Relaxed structures from a DFT study of the Ga vacancy at the threading mixed (a+c) dislocation in GaN (P63mc)

They can include metastable forms and reference structures, such as a clean host or a free molecule. Learned potentials proposed many of the starting structures, and made any amorphous part.

The defect in the dipole's cell (Ga335N336, charge -3), relaxed in r2SCAN:
671
Lattice="19.2073 -19.3712 2.4399 18.9034 19.3712 -3.2153 0 0 10.3674" pbc="T T T"
N 24.874 9.234 -1.852
N 16.945 11.986 -1.878
N 20.166 11.977 -1.751
N 23.34 11.996 -1.778
N 15.453 14.851 -1.822
N 21.731 9.216 -1.738
N 18.709 14.761 -1.672
Ga 13.67 10.148 -1.605
N 21.908 14.758 -1.645
Ga 28.138 7.405 -1.469
N 20.605 17.53 -1.46
N 17.436 17.57 -1.47
Ga 16.883 10.094 -1.288
Ga 26.479 10.158 -1.342
Ga 15.324 12.943 -1.34
Ga 24.941 12.917 -1.178
Ga 18.564 7.33 -1.102
Ga 24.974 7.429 -1.134
Ga 20.118 10.121 -1.13
Ga 23.317 10.16 -1.148
Ga 18.559 12.886 -1.137
Ga 21.768 12.901 -1.087
Ga 26.778 4.734 -1.039
Ga 21.804 7.39 -1.027
Ga 17.128 15.696 -1.023
Ga 20.338 15.665 -0.957
Ga 23.651 4.648 -0.854
Ga 17.329 4.495 -0.843
Ga 20.501 4.611 -0.816
Ga 35.288 0.997 -0.679
Ga 28.694 2.096 -0.667
N 32.326 4.846 -0.711
Ga 19.057 18.449 -0.748
Ga 32.163 1.279 -0.58
Ga 25.556 1.917 -0.595
Ga 30.332 -0.583 -0.5
Ga 19.238 1.801 -0.512
Ga 22.398 1.861 -0.537
Ga 16.167 1.594 -0.434
N 6.982 4.645 -0.351
Ga 24.266 -0.888 -0.253
Ga 27.401 -0.804 -0.285
Ga 33.902 3.848 -0.284
Ga 17.959 -1.052 -0.155
Ga 21.11 -0.937 -0.219
N 10.205 4.596 -0.236
Ga 12.901 0.603 -0.132
N 13.426 4.552 -0.081
N 8.794 7.409 -0.141
Ga 3.527 0.919 0.005
Ga 6.701 0.918 -0.014
Ga 9.873 0.866 -0.032
N 31.315 -4.391 0.117
Ga 26.232 -3.629 0.063
N 12.045 7.383 0.104
N 10.48 10.22 0.052
Ga 5.369 3.695 0.204
Ga 8.57 3.676 0.245
Ga 29.526 -3.521 0.292
Ga 11.852 3.634 0.344
Ga 28.009 -6.376 0.363
Ga 16.801 -3.802 0.352
Ga 7.159 6.47 0.386
N 13.716 10.172 0.37
Ga 10.386 6.426 0.525
N 15.349 7.255 0.527
N 28.011 7.449 0.472
N 26.42 10.187 0.602
N 15.362 12.965 0.629
Ga 31.267 -6.298 0.705
N 12.205 -4.749 0.732
N 16.917 10.107 0.681
Ga 15.391 -6.581 0.835
N 29.841 4.668 0.816
Ga 13.623 6.255 0.789
N 24.935 7.425 0.815
Ga 12.051 9.215 0.793
N 20.126 10.128 0.829
N 23.293 10.169 0.803
N 18.563 12.906 0.825
N 24.893 12.949 0.771
N 10.641 -7.42 0.887
N 26.65 4.712 0.897
Ga 29.638 6.591 0.943
N 18.602 7.322 0.867
N 21.805 7.376 0.929
N 21.745 12.924 0.868
N 17.108 15.72 0.94
N 33.481 -1.623 1.021
Ga 13.68 12.038 1.037
N 20.304 15.695 1.001
N 17.362 4.513 1.128
N 20.504 4.584 1.15
N 23.625 4.623 1.102
Ga 15.263 9.129 1.142
Ga 28.033 9.266 1.082
Ga 13.851 -4.041 1.2
Ga 33.09 -3.51 1.234
N 19.011 18.486 1.206
N 7.558 -7.387 1.252
Ga 12.273 -6.561 1.336
N 9.225 -4.647 1.265
N 30.378 -0.965 1.324
N 35.319 1.039 1.278
N 28.762 1.999 1.281
Ga 16.916 11.962 1.335
N 32.168 1.364 1.376
N 22.429 1.826 1.425
N 25.604 1.874 1.369
Ga 26.544 6.545 1.404
Ga 18.513 9.187 1.42
Ga 24.895 9.258 1.385
Ga 15.412 14.794 1.377
Ga 10.701 -9.224 1.509
N 6.153 -4.605 1.489
N 16.148 1.51 1.518
N 19.264 1.762 1.463
Ga 28.188 3.812 1.51
Ga 16.981 6.389 1.461
Ga 21.73 9.225 1.492
Ga 20.149 11.969 1.473
Ga 23.339 11.996 1.454
Ga 18.678 14.734 1.546
N 11.2 -1.958 1.557
Ga 20.23 6.449 1.617
Ga 23.415 6.48 1.59
Ga 21.886 14.743 1.583
N 4.871 -1.835 1.731
N 8.041 -1.84 1.657
N 21.131 -0.978 1.74
N 24.29 -0.929 1.703
N 27.418 -0.871 1.669
Ga 35.123 -0.846 1.713
N 33.989 3.904 1.657
Ga 9.166 -6.486 1.785
Ga 10.833 -3.796 1.848
N 14.778 -1.366 1.755
N 17.964 -1.105 1.809
N 12.88 0.606 1.805
Ga 25.222 3.735 1.79
Ga 17.395 17.525 1.753
Ga 20.571 17.506 1.766
Ga 32.035 -0.534 1.884
N 6.718 0.94 1.94
N 9.881 0.897 1.921
Ga 16.055 3.356 1.858
Ga 18.991 3.645 1.899
Ga 22.108 3.695 1.868
N 23.045 -3.715 1.986
N 26.251 -3.681 2.028
N 3.55 0.938 1.96
N 30.688 4.179 1.989
N 19.813 -14.725 2.13
N 22.988 -14.728 2.068
N 19.891 -3.769 2.063
Ga 7.76 -3.695 2.122
Ga 24.063 0.949 2.131
Ga 27.286 1.013 2.082
Ga 33.83 2.041 2.063
Ga 30.561 2.218 2.101
N 21.571 -11.983 2.223
N 24.765 -11.971 2.201
N 23.231 -9.227 2.238
N 21.61 -6.493 2.197
N 24.797 -6.461 2.18
Ga 4.616 -3.693 2.238
Ga 20.893 0.901 2.177
N 5.395 3.716 2.16
N 8.605 3.7 2.204
N 16.652 -14.664 2.284
N 20.057 -9.249 2.333
N 26.441 -9.205 2.289
N 28.023 -6.428 2.325
N 16.776 -3.886 2.289
N 29.518 -3.671 2.256
Ga 14.692 0.581 2.346
Ga 17.788 0.764 2.257
N 11.895 3.627 2.331
N 7.178 6.49 2.347
N 18.413 -11.971 2.364
N 18.459 -6.54 2.377
Ga 22.758 -1.842 2.447
Ga 25.919 -1.796 2.436
Ga 29.071 -1.737 2.381
Ga 12.879 -1.353 2.409
Ga 9.695 -0.979 2.353
Ga 6.498 -0.925 2.414
Ga 19.561 -18.448 2.477
Ga 19.604 -1.907 2.514
Ga 3.319 -0.927 2.454
Ga 32.457 4.766 2.521
N 10.416 6.451 2.493
N 15.256 -11.925 2.647
N 16.902 -9.253 2.583
Ga 16.411 -2.037 2.587
Ga 11.561 1.739 2.632
Ga 21.394 -15.685 2.668
N 31.326 -6.313 2.681
Ga 21.503 -4.632 2.722
Ga 24.674 -4.588 2.697
Ga 2.001 1.845 2.682
Ga 5.172 1.849 2.658
Ga 8.356 1.826 2.656
Ga 18.218 -15.665 2.76
Ga 23.165 -12.913 2.801
Ga 23.22 -7.379 2.843
N 15.33 -6.549 2.773
Ga 27.912 -4.544 2.829
N 13.715 6.351 2.778
N 12.091 9.226 2.763
Ga 19.997 -12.924 2.88
Ga 21.658 -10.16 2.905
Ga 24.836 -10.135 2.877
Ga 20.071 -7.416 2.947
Ga 26.414 -7.347 2.894
Ga 18.392 -4.688 2.887
Ga 7.032 4.616 2.87
N 29.5 6.668 2.866
Ga 28.052 -10.115 2.984
N 13.76 -9.21 2.98
N 13.729 -3.778 3.018
Ga 10.287 4.554 2.975
N 27.957 9.284 3.029
N 13.71 12.055 3.013
Ga 16.851 -12.888 3.07
Ga 18.51 -10.17 3.074
Ga 29.657 -7.282 3.117
Ga 8.812 7.381 3.08
N 15.303 9.157 3.119
N 12.134 -11.836 3.152
Ga 16.95 -7.443 3.227
N 33.069 -3.524 3.192
N 12.202 -6.502 3.276
Ga 31.28 -4.431 3.31
Ga 12.061 7.308 3.308
N 24.858 9.242 3.334
Ga 10.466 10.19 3.264
N 16.947 11.977 3.304
Ga 13.717 -12.85 3.423
Ga 15.369 -10.152 3.39
N 10.619 -9.173 3.448
Ga 15.318 -4.713 3.35
N 28.078 3.744 3.431
Ga 13.56 4.485 3.402
N 16.994 6.359 3.429
N 26.473 6.499 3.356
N 18.53 9.179 3.384
N 21.72 9.211 3.447
N 20.165 11.974 3.432
N 23.334 11.998 3.406
N 15.469 14.824 3.351
Ga 29.568 4.908 3.545
N 23.367 6.445 3.542
N 18.712 14.754 3.51
N 21.907 14.758 3.538
N 20.207 6.417 3.576
Ga 13.669 10.144 3.583
Ga 13.827 -7.425 3.661
N 9.095 -6.438 3.728
N 35.073 -0.813 3.665
N 15.592 3.507 3.674
N 25.13 3.684 3.739
Ga 15.283 7.255 3.743
N 20.604 17.526 3.723
N 17.435 17.555 3.711
Ga 12.251 -10.082 3.849
N 10.734 -3.715 3.784
N 31.999 -0.53 3.836
N 18.84 3.607 3.845
N 22.017 3.646 3.82
Ga 28.037 7.519 3.771
Ga 26.449 10.192 3.845
Ga 15.329 12.927 3.845
Ga 16.882 10.091 3.897
Ga 12.349 -4.702 3.981
N 27.221 0.983 4.039
N 33.841 2.065 4.001
Ga 23.302 10.162 4.037
Ga 18.559 12.882 4.047
Ga 24.931 12.928 4.007
Ga 10.701 -7.39 4.133
N 7.688 -3.649 4.068
N 20.823 0.854 4.131
N 23.996 0.896 4.087
N 30.606 2.194 4.115
Ga 18.55 7.329 4.094
Ga 24.932 7.434 4.05
Ga 20.111 10.119 4.056
Ga 21.764 12.902 4.098
N 4.564 -3.657 4.19
Ga 33.431 -1.725 4.187
N 17.668 0.787 4.194
Ga 26.662 4.73 4.207
Ga 21.778 7.383 4.159
Ga 17.136 15.684 4.163
Ga 20.338 15.663 4.228
N 28.956 -1.807 4.319
N 12.826 -1.281 4.346
N 9.626 -0.941 4.312
N 14.651 0.586 4.272
Ga 17.109 4.534 4.327
Ga 23.567 4.648 4.343
N 19.588 -18.422 4.433
N 22.707 -1.89 4.402
N 25.875 -1.841 4.391
N 3.266 -0.89 4.408
N 6.434 -0.886 4.37
Ga 20.399 4.605 4.384
Ga 19.056 18.445 4.435
Ga 7.581 -7.377 4.488
Ga 9.252 -4.665 4.507
N 16.405 -2.095 4.535
N 19.542 -1.941 4.465
Ga 35.325 0.977 4.513
Ga 28.682 2.158 4.514
N 32.463 4.76 4.505
N 21.418 -15.663 4.62
Ga 32.222 1.239 4.606
N 11.466 1.791 4.592
N 1.959 1.882 4.635
N 5.12 1.885 4.612
N 8.292 1.864 4.612
Ga 22.375 1.858 4.647
Ga 25.552 1.913 4.58
N 18.249 -15.633 4.709
N 21.455 -4.664 4.673
Ga 6.145 -4.616 4.723
N 24.648 -4.617 4.658
Ga 19.198 1.813 4.694
N 20.001 -12.902 4.829
N 23.177 -12.895 4.755
N 24.84 -10.127 4.834
N 23.203 -7.388 4.797
N 18.32 -4.732 4.83
N 27.894 -4.581 4.8
Ga 11.151 -2.031 4.786
Ga 30.446 -0.889 4.846
Ga 16.006 1.767 4.758
N 6.966 4.65 4.826
N 21.649 -10.152 4.856
N 20.032 -7.427 4.894
N 26.417 -7.355 4.857
Ga 8.01 -1.868 4.883
Ga 24.262 -0.89 4.933
Ga 27.406 -0.799 4.911
Ga 34.08 3.805 4.866
N 10.154 4.605 4.926
N 16.851 -12.846 5.013
N 18.487 -10.158 5.018
N 28.072 -10.106 4.95
Ga 4.842 -1.854 4.958
Ga 14.746 -1.246 4.992
Ga 17.91 -0.991 5.03
Ga 21.095 -0.929 4.969
N 8.79 7.415 5.044
N 29.689 -7.289 5.091
Ga 12.858 0.605 5.064
Ga 18.052 -17.498 5.183
N 16.891 -7.456 5.169
Ga 23.02 -3.678 5.214
Ga 26.219 -3.632 5.25
Ga 3.528 0.915 5.189
Ga 6.693 0.915 5.17
Ga 9.852 0.863 5.151
N 13.249 4.64 5.199
N 10.477 10.233 5.232
Ga 23.035 -14.755 5.295
N 15.332 -10.132 5.332
N 15.207 -4.786 5.286
N 31.292 -4.424 5.275
Ga 19.872 -3.711 5.295
N 12.033 7.409 5.273
Ga 19.87 -14.756 5.358
N 13.694 -12.755 5.382
Ga 24.79 -11.984 5.428
Ga 21.612 -6.465 5.43
Ga 24.786 -6.435 5.406
Ga 5.365 3.696 5.386
Ga 8.541 3.679 5.426
Ga 16.736 -14.693 5.497
Ga 21.608 -11.996 5.454
Ga 23.244 -9.221 5.468
Ga 26.441 -9.205 5.513
Ga 16.799 -3.779 5.532
Ga 29.482 -3.681 5.489
Ga 31.088 3.792 5.475
N 29.553 4.869 5.456
Ga 18.466 -11.991 5.6
Ga 20.088 -9.242 5.569
N 13.759 -7.441 5.6
Ga 18.485 -6.504 5.618
Ga 27.995 -6.411 5.551
Ga 11.744 3.626 5.57
Ga 7.157 6.473 5.57
N 13.717 10.175 5.557
Ga 10.383 6.429 5.702
N 15.332 7.254 5.717
N 28.025 7.49 5.708
N 12.186 -10.07 5.787
Ga 16.957 -9.26 5.824
N 26.417 10.197 5.791
N 15.371 12.958 5.814
Ga 15.342 -11.96 5.884
Ga 31.27 -6.317 5.888
N 12.215 -4.729 5.918
N 16.917 10.102 5.864
Ga 15.393 -6.561 6.017
Ga 13.591 6.317 6.032
N 24.931 7.42 5.995
Ga 12.043 9.231 5.978
N 20.121 10.12 6.014
N 23.291 10.166 5.988
N 18.566 12.903 6.009
N 24.892 12.952 5.957
N 10.638 -7.393 6.072
N 33.474 -1.681 6.147
Ga 29.663 6.592 6.141
N 18.584 7.3 6.059
N 21.797 7.366 6.115
N 21.745 12.921 6.052
N 17.117 15.719 6.126
Ga 13.835 -9.233 6.225
N 26.713 4.685 6.153
Ga 13.686 12.038 6.226
N 20.308 15.696 6.185
N 17.177 4.423 6.289
N 20.445 4.566 6.335
N 23.611 4.619 6.292
Ga 15.264 9.127 6.334
Ga 28.036 9.295 6.288
Ga 12.251 -11.858 6.41
N 7.546 -7.364 6.433
N 9.222 -4.638 6.448
Ga 13.857 -4.003 6.39
Ga 33.131 -3.55 6.421
N 19.021 18.49 6.389
Ga 12.276 -6.543 6.518
N 35.349 1.011 6.467
N 32.285 1.221 6.519
N 25.575 1.867 6.534
N 28.714 2.059 6.457
Ga 16.921 11.956 6.521
N 19.234 1.756 6.646
N 22.405 1.822 6.602
Ga 16.964 6.32 6.646
Ga 26.549 6.543 6.581
Ga 18.506 9.171 6.604
Ga 24.896 9.255 6.569
Ga 23.338 11.994 6.639
Ga 15.43 14.786 6.572
Ga 10.682 -9.195 6.689
N 6.148 -4.598 6.672
N 11.194 -1.955 6.739
N 30.339 -0.678 6.658
N 16.073 1.621 6.7
Ga 21.727 9.219 6.676
Ga 20.149 11.964 6.657
Ga 18.683 14.733 6.732
N 8.034 -1.839 6.84
N 27.408 -0.845 6.85
N 34.121 3.848 6.8
Ga 28.4 3.934 6.808
Ga 20.221 6.435 6.805
Ga 23.415 6.478 6.78
Ga 21.888 14.743 6.767
N 4.868 -1.833 6.914
N 14.759 -1.381 6.929
N 21.119 -0.975 6.925
N 24.28 -0.927 6.886
Ga 35.123 -0.866 6.891
Ga 17.41 17.533 6.938
Ga 9.159 -6.473 6.97
Ga 10.832 -3.791 7.031
N 17.935 -1.085 6.981
N 12.854 0.602 6.998
Ga 22.081 3.691 7.047
Ga 25.239 3.732 6.959
Ga 20.577 17.509 6.951
N 18.024 -17.46 7.135
Ga 32.136 -0.609 7.129
N 3.551 0.937 7.144
N 6.71 0.94 7.125
N 9.86 0.889 7.103
Ga 18.869 3.637 7.055
N 22.992 -14.725 7.248
N 19.886 -3.761 7.243
N 23.043 -3.713 7.17
N 26.253 -3.668 7.211
N 19.84 -14.722 7.307
Ga 7.755 -3.692 7.306
Ga 24.044 0.952 7.313
Ga 27.251 1.048 7.255
Ga 30.5 1.692 7.29
Ga 33.841 2.016 7.25
Ga 15.609 3.463 7.343
N 5.386 3.716 7.343
N 16.731 -14.652 7.437
N 21.579 -11.979 7.405
N 24.766 -11.965 7.385
N 23.233 -9.223 7.421
N 21.61 -6.489 7.38
N 24.799 -6.454 7.363
Ga 4.612 -3.689 7.422
N 29.522 -3.631 7.417
Ga 17.716 0.812 7.417
Ga 20.867 0.905 7.363
N 31.098 3.628 7.415
N 8.566 3.703 7.386
N 18.429 -11.967 7.545
N 20.061 -9.245 7.516
N 26.442 -9.195 7.473
N 28.027 -6.407 7.512
N 16.776 -3.881 7.47
Ga 9.686 -0.981 7.538
Ga 14.678 0.603 7.516
N 11.753 3.612 7.509
N 7.171 6.494 7.531
N 18.461 -6.538 7.561
Ga 22.75 -1.841 7.631
Ga 25.914 -1.783 7.62
Ga 29.044 -1.724 7.567
Ga 12.869 -1.343 7.598
Ga 3.317 -0.927 7.637
Ga 6.494 -0.924 7.598
Ga 19.575 -18.455 7.661
Ga 19.583 -1.894 7.689
N 10.398 6.462 7.674
N 15.286 -11.935 7.826
N 16.908 -9.255 7.766
Ga 16.404 -2.031 7.773
Ga 11.531 1.737 7.825
Ga 8.346 1.829 7.839
Ga 5.168 1.85 7.842
Ga 32.642 4.68 7.754
Ga 18.267 -15.67 7.939
Ga 21.409 -15.686 7.85
N 31.331 -6.304 7.868
Ga 21.5 -4.627 7.904
Ga 24.676 -4.582 7.882
Ga 2.003 1.844 7.867
N 12.075 9.255 7.948
Ga 23.17 -12.911 7.984
Ga 23.222 -7.373 8.025
N 15.335 -6.551 7.955
Ga 27.919 -4.519 8.031
N 13.657 6.439 7.989
Ga 20.01 -12.922 8.063
Ga 21.662 -10.157 8.088
Ga 24.838 -10.13 8.061
Ga 20.073 -7.413 8.13
Ga 26.418 -7.336 8.081
Ga 18.39 -4.684 8.07
Ga 7.013 4.619 8.057
N 29.628 6.405 8.101
Ga 28.051 -10.108 8.168
N 13.773 -9.211 8.164
N 13.734 -3.784 8.215
Ga 10.235 4.564 8.167
N 27.996 9.222 8.226
N 13.711 12.066 8.199
Ga 16.881 -12.889 8.258
N 12.176 -11.849 8.341
Ga 18.518 -10.168 8.256
Ga 29.658 -7.271 8.302
Ga 13.574 4.443 8.341
Ga 8.803 7.391 8.259
N 15.311 9.157 8.308
Ga 16.953 -7.445 8.409
N 33.102 -3.543 8.371
Ga 10.46 10.212 8.449
N 12.207 -6.504 8.458
Ga 15.322 -4.718 8.533
Ga 31.334 -4.433 8.528
N 26.505 6.491 8.517
Ga 12.036 7.343 8.503
Ga 13.764 -12.852 8.601
Ga 15.379 -10.157 8.574
N 10.629 -9.175 8.629
N 17.023 6.326 8.617
N 18.535 9.182 8.567
N 23.399 6.449 8.731
Ga 13.833 -7.427 8.845
N 35.094 -0.813 8.846
N 28.41 3.856 8.799
N 20.236 6.424 8.764
N 9.099 -6.439 8.914
N 25.228 3.684 8.903
Ga 15.286 7.234 8.917
Ga 12.263 -10.087 9.028
N 10.735 -3.715 8.968
N 32.103 -0.577 9.038
N 19.008 3.595 9.01
N 22.106 3.649 8.999
Ga 30.225 4.614 9.037
Ga 12.348 -4.706 9.163
N 27.178 1 9.218
N 30.319 1.315 9.172
N 33.781 2.095 9.201
N 16.068 3.254 9.173
Ga 10.707 -7.392 9.315
N 7.69 -3.649 9.253
N 20.862 0.846 9.317
N 24.005 0.901 9.272
N 4.564 -3.655 9.375
Ga 33.472 -1.732 9.428
N 14.699 0.535 9.447
N 17.787 0.67 9.362
N 28.944 -1.793 9.48
N 12.83 -1.29 9.534
N 9.631 -0.94 9.498
N 19.599 -18.43 9.616
N 19.577 -1.978 9.644
N 22.717 -1.895 9.585
N 25.866 -1.841 9.573
N 3.27 -0.887 9.592
N 6.438 -0.884 9.554
Ga 7.579 -7.371 9.676
Ga 9.254 -4.665 9.691
N 16.42 -2.123 9.728
N 21.428 -15.665 9.804
N 24.657 -4.616 9.841
N 11.497 1.781 9.784
N 1.953 1.883 9.82
N 5.123 1.886 9.797
N 8.308 1.863 9.798
N 18.29 -15.644 9.891
N 23.178 -12.893 9.939
N 21.467 -4.673 9.856
Ga 6.145 -4.613 9.908
N 20.01 -12.904 10.013
N 21.652 -10.151 10.04
N 24.843 -10.121 10.018
N 23.208 -7.388 9.98
N 26.427 -7.34 10.042
N 18.326 -4.743 10.015
N 27.929 -4.541 9.994
Ga 11.153 -2.032 9.97
N 28.069 -10.094 10.134
N 20.036 -7.43 10.077
Ga 4.845 -1.851 10.142
Ga 8.014 -1.866 10.067
N 16.873 -12.861 10.202
N 18.491 -10.161 10.202
Ga 14.754 -1.278 10.174
N 29.692 -7.27 10.273
Ga 18.063 -17.506 10.366
N 16.891 -7.467 10.352
Ga 23.029 -3.68 10.396
Ga 19.887 -14.758 10.547
Ga 23.035 -14.754 10.482
N 13.737 -12.828 10.527
N 15.337 -10.152 10.515
N 15.208 -4.807 10.471
Ga 19.886 -3.731 10.479
Ga 21.611 -11.994 10.639
Ga 24.788 -11.979 10.611
Ga 21.617 -6.47 10.613
Ga 24.79 -6.432 10.589
Ga 16.79 -14.709 10.704
Ga 23.246 -9.219 10.652
Ga 26.442 -9.193 10.696
Ga 18.477 -11.992 10.787
Ga 20.09 -9.243 10.753
N 13.757 -7.462 10.784
Ga 18.486 -6.514 10.802
N 12.195 -10.12 10.966
Ga 16.957 -9.271 11.008
Ga 15.349 -11.983 11.068
Ga 13.834 -9.257 11.408
Ga 12.282 -11.925 11.571
N 18.002 -17.456 12.319
